Relaxed structures: Fm-3m Rb2O(110) on P3221 SiO2(01-11)

2 cells of Rb2O(110) on 2 of SiO2(01-11), with [1-10] along [2-1-10]; the film is strained by +2.8% and +2.0% in the plane and −2.4% along its normal. The learned potential PET-MAD placed the film on the substrate, for up to three pairs of terminations. DFT then relaxed up to 6 Å on each side of the interface, with the rest of the substrate held and the rest of the film rigid, and the same atoms of each slab alone.

The interface (88 O, 32 Rb and 36 Si atoms), relaxed in r2SCAN+rVV10:
156
Lattice="4.874 0 0 0 13.6808 0 0 0 50.4" pbc="T T F"
O 3.545 5.478 6.71
O 1.108 12.318 6.71
O 1.809 3.472 7.509
O 4.245 10.313 7.509
Si 2.731 4.816 7.824
Si 0.294 11.656 7.824
O 4.761 1.616 7.974
O 2.324 8.456 7.974
Si 1.31 2.265 8.395
Si 3.747 9.106 8.395
O 2.303 0.99 8.523
O 4.74 7.83 8.523
O 1.646 5.864 8.613
O 4.083 12.705 8.613
Si 3.807 0.562 8.68
Si 1.37 7.403 8.68
O 3.58 4.306 9.182
O 1.143 11.146 9.182
O 1.1 2.708 9.955
O 3.537 9.549 9.955
O 4.152 0.84 10.626
O 1.715 7.68 10.626
Si 3.594 4.703 10.714
Si 1.157 11.543 10.714
O 4.586 5.973 10.997
O 2.149 12.813 10.997
Si 0.173 2.236 11.147
Si 2.61 9.077 11.147
O 2.179 5.136 11.348
O 4.616 11.976 11.348
O 4.017 3.386 11.576
Si 1.16 6.329 11.568
O 1.58 10.226 11.576
Si 3.597 13.17 11.568
O 1.107 1.922 12.403
O 3.544 8.762 12.403
O 1.107 6.646 13.143
O 3.544 13.487 13.143
Si 1.132 2.183 13.998
Si 3.569 9.024 13.998
O 4.112 5.115 14.147
O 1.675 11.955 14.147
O 2.092 3.444 14.319
O 4.529 10.285 14.319
Si 0.173 6.402 14.434
Si 2.61 13.242 14.434
O 4.529 2.519 14.549
O 2.092 9.36 14.549
O 1.675 0.849 14.721
O 4.112 7.689 14.721
Si 3.569 3.78 14.87
Si 1.132 10.621 14.87
O 1.107 6.158 15.725
O 3.544 12.998 15.725
O 3.544 4.042 16.465
O 1.107 10.882 16.465
Si 1.132 6.419 17.32
Si 3.569 13.259 17.32
O 1.675 2.51 17.468
O 4.112 9.351 17.468
O 4.529 0.84 17.641
O 2.092 7.68 17.641
Si 2.61 3.797 17.756
Si 0.173 10.638 17.756
O 4.529 6.755 17.871
O 2.092 13.595 17.871
O 1.675 5.085 18.043
O 4.112 11.925 18.043
Si 1.132 1.176 18.191
Si 3.569 8.016 18.191
O 3.544 3.553 19.046
O 1.107 10.393 19.046
O 1.107 1.437 19.787
O 3.544 8.277 19.787
Si 3.607 3.871 20.64
Si 1.213 10.724 20.626
O 2.188 11.985 20.948
O 4.576 5.131 20.963
O 1.719 6.794 21.093
Si 2.664 8.1 21.127
O 4.604 11.03 21.143
Si 0.281 1.296 21.164
O 2.134 4.197 21.195
O 4.251 13.636 21.209
O 4.169 2.552 21.368
O 1.75 9.405 21.372
Si 1.145 5.389 21.663
Si 3.638 12.21 21.655
O 1.405 1.335 22.328
O 3.714 8.021 22.346
O 1.045 5.378 23.273
O 3.559 12.05 23.252
Si 1.261 1.167 23.919
Si 3.567 8.031 23.941
O 1.579 13.329 24.308
O 4.601 1.402 24.353
O 4.042 3.979 24.506
O 3.967 6.591 24.504
O 2.048 8.264 24.46
Si 0.113 5.312 24.62
O 4.47 9.221 24.585
Si 2.682 12.165 24.609
O 2.166 2.183 24.814
O 1.738 10.826 24.8
Si 3.749 2.525 25.164
Si 1.107 9.387 25.189
O 0.815 5.39 26.033
O 3.457 12.459 25.955
O 3.993 2.437 26.745
O 1.042 9.173 26.778
Rb 0.913 13.552 26.942
Rb 2.769 6.779 26.978
Rb 3.427 10.261 27.208
Rb 1.566 3.378 27.404
Rb 0.232 8.21 29.334
Rb 4.131 1.464 29.438
Rb 4.541 4.992 29.711
O 2.339 6.614 29.79
Rb 4.552 11.905 29.848
O 1.837 13.575 29.81
Rb 2.116 1.639 32.001
O 4.553 3.349 32.001
Rb 2.116 5.059 32.001
Rb 2.116 8.479 32.001
O 4.553 10.19 32.001
Rb 2.116 11.9 32.001
Rb 4.553 1.639 34.316
Rb 4.553 5.059 34.316
O 2.116 6.769 34.316
Rb 4.553 8.479 34.316
Rb 4.553 11.9 34.316
O 2.116 13.61 34.316
Rb 2.116 1.639 36.631
O 4.553 3.349 36.631
Rb 2.116 5.059 36.631
Rb 2.116 8.479 36.631
O 4.553 10.19 36.631
Rb 2.116 11.9 36.631
Rb 4.553 1.639 38.946
Rb 4.553 5.059 38.946
O 2.116 6.769 38.946
Rb 4.553 8.479 38.946
Rb 4.553 11.9 38.946
O 2.116 13.61 38.946
Rb 2.116 1.664 41.259
Rb 2.114 5.031 41.256
Rb 2.116 8.505 41.259
Rb 2.114 11.872 41.256
O 4.548 3.352 41.447
O 4.548 10.192 41.447
O 2.105 6.77 43.328
O 2.105 13.61 43.328
Rb 4.549 1.553 43.698
Rb 4.558 5.158 43.693
Rb 4.549 8.394 43.698
Rb 4.558 11.998 43.693

The strained slab of Fm-3m Rb2O(110) alone (16 O and 32 Rb atoms), relaxed in r2SCAN+rVV10:
48
Lattice="4.874 0 0 0 13.6808 0 0 0 30.24" pbc="T T F"
Rb 2.152 1.803 6.952
Rb 2.146 5.038 6.951
Rb 2.152 8.644 6.952
Rb 2.146 11.879 6.951
O 4.578 3.419 7.276
O 4.578 10.259 7.276
O 2.15 6.839 9.18
O 2.15 13.679 9.18
Rb 4.586 5.159 9.35
Rb 4.586 12 9.35
Rb 4.587 1.675 9.35
Rb 4.587 8.516 9.35
Rb 2.15 1.707 11.646
O 4.587 3.417 11.646
Rb 2.15 5.127 11.646
Rb 2.15 8.547 11.646
O 4.587 10.257 11.646
Rb 2.15 11.967 11.646
Rb 4.587 1.707 13.962
Rb 4.587 5.127 13.962
O 2.15 6.837 13.962
Rb 4.587 8.547 13.962
Rb 4.587 11.967 13.962
O 2.15 13.677 13.962
Rb 2.15 1.707 16.277
O 4.587 3.417 16.277
Rb 2.15 5.127 16.277
Rb 2.15 8.547 16.277
O 4.587 10.257 16.277
Rb 2.15 11.967 16.277
Rb 4.587 1.707 18.592
Rb 4.587 5.127 18.592
O 2.15 6.837 18.592
Rb 4.587 8.547 18.592
Rb 4.587 11.967 18.592
O 2.15 13.677 18.592
Rb 2.15 1.732 20.904
Rb 2.148 5.099 20.902
Rb 2.15 8.572 20.904
Rb 2.148 11.94 20.902
O 4.582 3.419 21.092
O 4.582 10.26 21.092
O 2.139 6.838 22.974
O 2.139 13.678 22.974
Rb 4.583 1.621 23.343
Rb 4.592 5.226 23.338
Rb 4.583 8.461 23.343
Rb 4.592 12.066 23.338
